Relaxed structures from a DFT study of randomly placed Si atoms on W sites in W2N (I41/amd); 6.2 per 100 lattice sites, or 9% of the W sites

They can include metastable forms, forms that only their symmetry keeps from distorting, and reference structures, such as a clean host or a free molecule. Many lattices were held, and may come from another functional. Learned potentials proposed many of the starting structures, and made any amorphous part.

A periodic cell (64 N, 12 Si and 116 W atoms), relaxed in PBEsol with the lattice free:
192
Lattice="-6.373 -10.5899 -4.0368 10.5734 -6.3559 -3.9507 2.1597 -6.2852 11.8595" pbc="T T T"
W 2.085 -14.804 -5.987
W 4.22 -16.913 -5.919
N 4.258 -14.809 -5.916
W 4.233 -12.718 -5.822
W -2.093 -12.705 -4.167
Si 6.216 -8.634 -4.23
W 2.139 -12.703 -4.094
N -2.177 -10.628 -4.058
W -0.007 -14.852 -3.953
W 6.345 -12.691 -4.006
W 0.022 -10.661 -3.971
N 6.327 -14.802 -3.863
W 4.201 -10.657 -3.914
W 8.459 -10.696 -3.915
W -4.383 -10.623 -3.941
N 2.108 -10.576 -3.872
N 2.108 -14.826 -3.848
W 4.212 -14.807 -3.794
N 6.338 -10.579 -3.815
N -2.141 -8.437 -2.746
W 8.431 -8.458 -2.283
W -4.257 -12.693 -2.166
W -0.021 -12.702 -2.218
W 4.31 -8.438 -2.236
W 4.246 -16.9 -2.123
N 6.344 -16.921 -2.083
N -2.155 -12.653 -2.092
W 4.217 -12.721 -2.115
W 8.451 -12.707 -2.095
W -4.152 -8.419 -2.06
W -0.124 -8.434 -2.102
N 6.382 -4.228 -2.077
N 2.089 -12.699 -1.998
W -2.166 -10.462 -1.993
W 4.297 -4.207 -2
N 2.129 -16.914 -1.873
N 2.126 -8.468 -1.933
N 6.382 -8.496 -1.912
W -2.136 -6.42 -1.944
W 2.088 -6.351 -1.88
N 2.108 -4.246 -1.874
N 6.326 -12.708 -1.849
W 2.005 -10.544 -1.772
W 6.371 -6.359 -1.793
W 2.017 -14.843 -1.719
W 6.327 -14.777 -1.683
W 6.338 -10.618 -1.69
Si -0.144 -10.581 -0.554
Si -0.066 -14.627 -0.27
W -4.248 -10.528 -0.257
W -0.074 -6.303 -0.166
W 4.39 -19.023 -0.098
N 4.26 -16.921 -0.054
W 4.108 -14.792 -0.063
N -0.074 -12.746 -0.08
N 4.139 -12.686 -0.066
N -4.277 -12.569 -0.088
W 4.09 -10.575 -0.085
W 8.533 -10.536 -0.061
N 4.242 -8.478 -0.116
N 8.482 -8.471 -0.14
W 4.211 -6.369 -0.113
W 0.02 -1.942 -0.057
W 6.48 -16.991 -0.01
N 8.48 -12.746 -0.013
W -2.18 -12.508 0.007
W -2.155 -8.325 0.026
N -0.007 -8.347 -0.018
W 8.503 -6.386 0.019
W 2.076 -12.694 0.112
N 4.224 -4.259 0.118
N 0.014 -4.133 0.052
W 2.115 -8.386 0.169
W 6.382 -8.411 0.167
W 10.589 -8.337 0.172
W 2.121 -4.337 0.243
W 2.135 -17.149 0.262
Si 6.519 -12.594 0.283
N -0.067 -10.55 1.232
N -0.112 -14.77 1.607
W 6.291 -14.642 1.713
Si 1.906 -6.452 1.66
W 6.454 -19.182 1.843
W -2.245 -14.816 1.787
W 6.353 -10.582 1.796
W 2.024 -14.829 1.859
W -4.214 -12.774 1.944
W -2.131 -10.556 1.858
W 1.927 -10.566 1.946
W 10.74 -10.536 1.889
W 6.364 -6.334 1.905
N 4.438 -18.963 2.013
W -0.075 -16.888 2.049
W 4.322 -16.891 2.039
N 4.181 -14.775 2.043
N 8.334 -14.737 1.991
W 4.265 -12.658 2.027
W -0.05 -12.57 1.962
N 4.191 -10.556 2.001
N 8.504 -10.497 2.044
W -0.068 -8.57 2.036
W 4.289 -8.455 2.016
W 8.504 -8.448 2.022
N -0.02 -6.398 2
N 4.296 -6.304 1.977
N -0.043 -2.112 2.021
W 8.431 -12.642 2.109
W -0.05 -4.217 2.151
W 4.342 -4.189 2.251
Si 8.455 -16.617 2.399
Si 2.134 -4.435 3.357
W 2.145 -16.911 3.622
W 6.423 -16.881 3.726
W 10.578 -12.651 3.719
N 2.13 -6.307 3.696
W 2.124 -12.688 3.766
W 6.341 -12.665 3.833
W -2.086 -12.586 3.829
W 2.124 -8.428 3.751
W 6.363 -21.225 3.853
W -4.155 -14.76 3.883
N 6.376 -14.792 3.906
N -2.02 -14.72 3.885
W 0.058 -14.718 3.858
N 6.252 -10.584 3.867
N 10.705 -10.544 3.922
W -1.997 -8.564 3.873
W 6.226 -8.47 3.88
N 6.394 -19.027 3.951
N 2.172 -18.942 3.964
N 2.203 -14.804 3.966
N 2.071 -10.594 3.996
W 4.263 -6.464 4.03
N 6.413 -6.41 4.024
W 4.276 -18.978 4.066
W 4.271 -14.709 4.132
W 8.509 -14.683 4.115
Si 8.465 -11.111 4.123
W -0.016 -10.625 4.07
W 4.208 -10.527 4.074
W 0.003 -6.463 4.118
N -2.086 -10.568 4.615
Si 8.497 -9.027 5.126
N 2.142 -4.203 5.133
Si 0.181 -8.516 5.539
W 0.065 -16.928 5.664
N 2.2 -16.863 5.747
N 6.399 -16.871 5.832
W 0.028 -12.821 5.838
W 4.238 -12.58 5.787
W 4.181 -8.483 5.824
N -1.988 -16.937 5.882
W 4.285 -16.866 5.871
W 8.523 -16.873 5.858
N -2.035 -12.767 5.865
N 2.126 -12.632 5.891
N 6.322 -12.638 5.945
N 10.587 -12.643 5.905
N 2.052 -8.403 5.949
W 2.197 -6.236 5.903
W 2.166 -18.991 6.037
W -1.993 -14.816 6.031
W 8.47 -12.729 5.967
W 6.326 -10.471 6.013
W 10.607 -10.445 6.023
N 6.209 -8.376 6.002
W 2.129 -14.761 6.09
W 6.369 -14.754 6.067
W 2.282 -10.511 6.066
W 10.461 -14.744 6.246
Si 0.034 -14.971 7.372
W 0.007 -10.379 7.549
W 8.538 -10.395 7.623
W 4.254 -14.711 7.817
W 4.228 -6.3 7.835
N 4.294 -12.625 7.874
W -2.065 -12.486 7.938
N 0.042 -12.427 7.888
W 4.299 -10.527 7.854
N 4.266 -8.399 7.918
W 6.46 -12.566 8.035
W 2.131 -12.516 8.01
W 10.719 -12.523 7.996
N 8.576 -12.402 8.029
W 6.444 -8.381 8.038
N 0.023 -8.348 8.119
W 2.11 -8.339 8.104
Si 2.026 -6.22 9.352
N 0.031 -10.495 9.733
W 2.091 -10.47 9.815
W 4.409 -8.445 10.015
N 2.166 -6.244 11.12

A periodic cell (64 N, 12 Si and 116 W atoms), relaxed in PBEsol with the lattice free:
192
Lattice="-8.4798 -4.2733 7.961 -8.4285 4.2443 -7.9201 -0.0034 -12.7096 -7.9037" pbc="T T T"
W -8.433 -8.452 -13.799
N -8.428 -6.329 -13.795
W -6.35 -8.508 -12.018
W -10.52 -8.438 -12.042
N -10.556 -10.537 -11.884
N -6.363 -6.343 -11.896
W -8.443 -10.593 -11.845
W -4.231 -10.584 -11.757
W -12.65 -10.509 -11.757
W -8.486 -6.395 -11.582
W -4.21 -8.512 -10.064
N -6.33 -4.235 -10.121
W -8.422 -4.135 -10.056
W -8.413 0.047 -10.094
N -10.52 -8.74 -9.974
W -8.473 -8.644 -9.972
N -10.501 -4.062 -10.022
W -12.605 -8.614 -9.946
N -6.301 -8.506 -9.911
W -10.546 -10.774 -9.795
W -6.37 -6.403 -9.804
W -6.398 -10.598 -9.717
Si -10.987 -6.425 -9.208
Si -8.424 -2.007 -8.473
W -8.614 -6.494 -8.172
W -8.416 2.183 -8.165
N -4.23 -12.653 -7.988
N -4.255 -8.456 -7.968
W -4.321 -6.359 -7.986
N -8.474 -4.425 -7.983
N -8.469 0.105 -7.962
N -12.684 -12.725 -7.852
W -12.617 -10.556 -7.942
W -8.498 -10.503 -7.888
W -4.333 -10.549 -7.901
W -6.408 -4.368 -7.944
W -10.54 -4.268 -7.912
W -6.373 0.116 -7.895
N -8.464 -12.668 -7.79
W -2.123 -12.692 -7.759
W -14.738 -8.619 -7.755
W -10.533 -8.618 -7.845
W -6.513 -8.448 -7.831
W -6.365 -12.684 -7.749
W -2.039 -8.411 -7.658
Si -12.757 -6.928 -7.748
N -12.627 -8.609 -7.107
N -8.519 -8.415 -7.131
N -8.418 -2.143 -6.708
W -2.131 -10.645 -6.097
W -2.128 -6.287 -6.078
W -14.783 -6.155 -6.132
N -12.641 -6.239 -6.094
N -8.423 2.061 -6.061
W -6.332 2.074 -6.068
W -10.526 2.225 -6.105
W -14.779 -10.822 -6.03
W -6.414 -6.259 -5.965
W -10.506 -6.219 -5.972
W -10.394 -2.132 -5.981
W -6.377 -2.133 -5.955
W -4.218 -12.64 -5.867
N -12.685 -10.788 -5.894
W -10.561 -10.808 -5.928
W -6.376 -10.675 -5.877
W -4.279 -8.48 -5.859
N -4.28 -6.327 -5.885
W -8.46 -4.223 -5.927
W -4.406 -4.217 -5.912
N -12.526 -2.08 -5.945
W -8.422 -0.104 -5.902
N -8.482 -10.679 -5.836
W -12.588 -4.216 -5.831
W -12.723 -12.833 -5.742
W -8.41 -12.751 -5.682
N -4.24 -10.558 -5.743
Si -12.634 -8.607 -5.349
Si -8.462 -8.219 -5.346
N -8.465 -6.345 -5.33
N -4.343 -2.148 -5.173
Si -10.454 0.071 -4.499
W -14.831 -8.479 -4.325
W -1.932 -4.221 -4.278
W -2.143 -8.473 -4.159
W -10.622 -4.284 -4.058
W -14.693 -4.218 -4.138
W -6.455 -0.015 -4.093
W -6.332 -12.726 -4.049
N -2.108 -10.57 -4.018
W -10.617 -8.527 -4.041
W -6.284 -8.514 -3.991
N -14.858 -6.375 -3.978
W -12.709 -6.403 -3.991
N -2.157 -6.316 -3.979
W -6.423 -4.24 -4.039
N -6.341 -14.85 -3.908
W -10.564 -12.824 -3.917
N -10.625 -6.424 -3.898
W -0.025 -6.32 -3.941
W -8.479 -2.253 -3.91
W -12.629 -2.226 -3.852
N -10.562 -2.241 -3.899
N -6.409 -2.125 -3.891
N -6.325 2.087 -3.934
W -8.451 -14.852 -3.777
W -12.697 -10.657 -3.79
N -10.538 -10.674 -3.814
N -6.347 -6.364 -3.847
W -4.264 -6.42 -3.778
W -8.405 -10.604 -3.73
N -6.27 -10.623 -3.691
W -4.139 -10.591 -3.579
Si -8.322 -6.28 -3.489
Si -4.425 -2.106 -3.411
N -10.52 -0.06 -2.724
W -12.756 -8.537 -2.152
N -2.119 -4.154 -2.183
W -4.22 0.006 -2.193
W -8.466 -8.393 -2.127
W -4.152 -8.424 -2.051
W -12.648 -4.268 -2.138
W -8.514 -4.246 -2.099
W -4.229 -4.2 -2.084
W -2.163 -2.044 -2.084
W -8.428 -12.732 -2.047
N -6.329 -12.71 -1.966
N -14.774 -4.275 -2.046
N -10.585 -4.173 -1.952
N -6.377 -4.24 -1.952
N -14.711 -0.006 -1.998
W -12.52 -0.025 -2.033
W -8.556 0.009 -1.982
N -6.379 0.013 -1.957
N -2.101 0.1 -1.951
W -10.584 -14.783 -1.933
N -10.619 -8.428 -1.876
W -2.071 -6.268 -1.868
W -14.778 -2.125 -1.924
W -6.299 -14.859 -1.798
N -10.579 -12.669 -1.81
N -6.338 -8.505 -1.814
W -14.846 -6.379 -1.836
W -10.606 -6.291 -1.757
W -10.551 -2.057 -1.827
W -6.403 -2.093 -1.774
W -10.642 -10.564 -1.734
W -6.299 -6.371 -1.648
W -6.122 -10.623 -1.512
W -8.574 -10.568 -0.082
N -12.756 -8.495 -0.069
N -8.613 -8.434 -0.091
W -12.862 -6.367 -0.108
W -4.067 -6.257 -0.132
N -12.826 -4.254 -0.088
N -8.277 -4.217 -0.05
W -2.103 -4.06 -0.058
W -12.78 -2.173 -0.112
W -8.381 -2.133 -0.061
W -4.23 -2.055 -0.149
N -8.512 -16.934 -0.019
W -8.42 -14.829 -0.046
N -8.417 -12.688 0.049
N -4.219 -8.291 0.015
W -8.624 -6.322 0.029
W -6.244 -4.148 0.113
N -4.142 -4.132 0.059
W -14.783 -0.092 0.101
W -10.566 -0.061 0.095
Si -6.067 -8.431 0.196
W -10.669 -8.328 0.276
Si -10.57 -4.757 0.705
W -10.582 -2.429 1.641
W -6.238 -6.368 1.746
N -8.471 -10.52 1.938
W -6.32 -2.122 1.881
N -4.221 -2.101 1.948
W -8.314 -8.422 1.966
W -12.793 -4.412 2.015
N -12.646 -2.288 2.003
N -8.514 -2.147 2.039
Si -11.155 -6.567 2.086
N -8.261 -6.333 2.069
W -8.313 -4.263 2.055
W -4.153 -4.24 2.172
Si -8.582 -12.952 2.42
N -10.448 -6.394 3.774
W -6.26 -4.263 3.803
N -10.573 -2.212 3.791
N -6.312 -6.36 3.874
W -10.432 -4.296 3.909
W -8.425 -6.363 4.102
W -8.434 -4.245 5.806

A periodic cell (64 N, 12 Si and 116 W atoms), relaxed in PBEsol with the lattice free:
192
Lattice="-6.3747 -10.6065 -3.9241 12.7259 -4.2309 0.0068 -2.1224 -6.3687 11.7821" pbc="T T T"
N -6.337 -10.617 -3.859
Si 0.165 -8.467 -2.241
W -0.013 -12.779 -2.055
W 4.208 -12.725 -2.098
W 4.248 -8.492 -2.124
W -4.289 -8.51 -1.984
N -2.132 -12.74 -1.858
N 6.266 -12.698 -1.884
N -2.205 -8.505 -1.92
N 2.119 -8.484 -1.882
W -2.208 -6.362 -1.855
N 2.112 -12.731 -1.8
W 2.176 -10.62 -1.778
W 6.323 -10.594 -1.788
W 6.347 -14.807 -1.745
W -2.112 -10.627 -1.705
W -0.063 -6.345 -0.287
N 0.009 -8.47 -0.185
Si -0.008 -10.774 -0.143
W 4.237 -10.568 -0.067
W 8.473 -10.593 -0.125
W 4.115 -6.335 -0.08
W 8.567 -6.35 -0.121
W -0.031 -2.108 -0.116
W 4.085 -2.135 -0.053
N 4.26 -12.642 -0.012
W -4.281 -10.637 -0.027
N 4.214 -8.43 -0.033
W 6.395 -8.404 0.036
W -2.13 -4.164 0.036
N 4.118 -4.223 0.006
W 4.262 -14.771 0.089
N -4.243 -12.781 0.065
N -4.219 -8.489 0.145
N 8.474 -8.46 0.126
W -2.097 -8.369 0.116
W 10.604 -4.262 0.128
N -0.058 -4.223 0.109
N 8.499 -4.189 0.087
W 6.408 -12.722 0.215
W -6.368 -12.617 0.202
N 0.018 -12.589 0.175
W 2.097 -8.348 0.185
W 2.05 -4.175 0.194
W -2.15 -12.641 0.284
W 2.157 -12.629 0.333
Si 6.57 -4.224 0.538
N -0.019 -14.874 1.289
Si 1.908 -6.283 1.44
N 0.025 -10.43 1.693
W 6.36 -10.485 1.787
W 6.414 -6.369 1.771
W -2.108 -6.323 1.754
W -2.061 -14.95 1.927
W 2.025 -14.921 1.912
W -2.048 -10.47 1.913
W 2.09 -10.447 1.855
W 10.62 -6.342 1.883
N -0.013 -6.234 1.89
W 2.111 -2.118 1.903
N -4.227 -14.846 2.036
W 6.401 -14.846 2.049
Si -0.021 -13.148 2.037
N -4.188 -10.58 2.048
N 4.252 -10.613 2.047
N 8.474 -10.582 1.955
W -0.067 -8.408 2.012
N 4.364 -6.382 1.974
N 8.553 -6.368 1.977
N 0.016 -2.074 2.007
W 4.206 -16.9 2.132
W -4.248 -12.755 2.145
W 4.264 -12.761 2.089
W 4.376 -8.497 2.068
W 4.342 -4.25 2.099
N 4.228 -14.843 2.236
W 8.579 -8.466 2.244
W -0.115 -4.164 2.247
W -4.056 -8.486 2.263
W 8.559 -4.221 2.269
N 2.157 -6.343 3.175
Si 6.389 -4.372 3.458
W 1.999 -12.759 3.613
Si -1.976 -8.231 3.641
W -1.997 -12.792 3.671
Si 10.613 -8.681 3.736
W 2.065 -16.962 3.826
W -6.354 -12.743 3.824
W 6.421 -12.706 3.841
W -0.007 -10.761 3.809
W 2.142 -8.334 3.835
N -6.4 -14.875 3.945
N 2.12 -10.616 3.934
N 6.355 -10.631 3.866
W 6.399 -8.492 3.895
N 6.352 -6.404 3.919
N -2.057 -6.338 3.94
W 2.197 -4.372 3.888
N -2.169 -14.886 4.003
N 2.166 -14.833 3.996
N -2.119 -10.746 3.97
W 0.178 -6.363 3.991
W 4.14 -6.427 3.991
N 10.631 -6.252 3.999
W -4.298 -14.945 4.122
W -4.258 -10.706 4.125
W 4.219 -10.673 4.127
W 8.464 -10.586 4.054
W 8.519 -6.391 4.084
W -0.04 -14.904 4.226
N 6.367 -14.849 4.198
W 4.275 -14.677 4.372
Si -0.036 -16.989 5.445
Si 0.032 -12.708 5.584
W -0.023 -8.551 5.57
Si 4.488 -12.601 5.703
W 8.544 -12.65 5.74
N -2.096 -8.527 5.708
W 4.22 -8.495 5.717
N 10.624 -8.479 5.66
W -0.009 -4.258 5.742
W 4.218 -17.076 5.805
W -4.219 -12.857 5.771
N 1.883 -12.735 5.797
W 8.53 -8.492 5.777
W -4.319 -17.01 5.862
N 2.153 -16.968 5.936
N -6.354 -12.753 5.891
N -2.11 -12.776 5.881
N 6.377 -12.602 5.935
N 2.096 -8.502 5.92
W 2.216 -19.089 6.049
N -2.271 -17.043 6.015
W -2.163 -10.651 6.021
W 2.085 -10.622 6.019
W 6.42 -10.508 5.969
N 6.337 -8.374 5.997
W -2.145 -6.39 6.013
W 2.136 -6.383 5.986
W 6.328 -6.265 6.002
W -6.385 -14.881 6.064
W -2.306 -14.879 6.079
W 2.176 -14.859 6.085
Si 6.349 -15.022 6.173
N -0.046 -16.958 7.205
N -0.057 -12.792 7.496
W 4.295 -14.866 7.588
W -4.345 -10.606 7.565
N 4.242 -12.749 7.71
W 4.194 -10.622 7.716
W 8.446 -10.59 7.732
N -0.014 -8.52 7.705
W -0.019 -6.415 7.735
W 4.252 -19.092 7.791
W -4.311 -14.872 7.785
W -0.019 -14.914 7.757
N 8.432 -12.729 7.841
W -0.038 -10.645 7.756
N 4.205 -8.506 7.797
W 10.593 -8.488 7.844
W 4.225 -6.388 7.819
W 0.018 -18.941 7.875
N 4.167 -16.969 7.908
N -4.266 -12.71 7.855
W 2.093 -12.725 7.878
W -2.163 -8.475 7.872
N 8.421 -8.485 7.873
W -6.354 -17.003 8.023
N -4.185 -16.985 7.981
W 1.981 -16.992 7.988
W 6.325 -17.006 8.016
W -2.114 -12.794 8.011
W 6.345 -12.695 8.027
W 2.088 -8.481 8.03
W -2.034 -16.944 8.075
W 6.321 -8.443 8.093
N 4.213 -14.807 9.694
N -4.264 -10.589 9.67
W -2.178 -10.569 9.748
W 2.208 -10.607 9.749
W -2.182 -6.359 9.732
W 6.315 -14.864 9.779
W 0.096 -12.685 9.762
W 4.198 -12.588 9.842
W 6.215 -10.61 9.758
N 8.354 -10.563 9.819
W -0.064 -8.519 9.849
N -0.115 -6.382 9.837
W 8.508 -12.678 9.928
N 0.041 -10.607 9.856
W 4.134 -8.614 9.888
N 4.205 -10.6 10.571
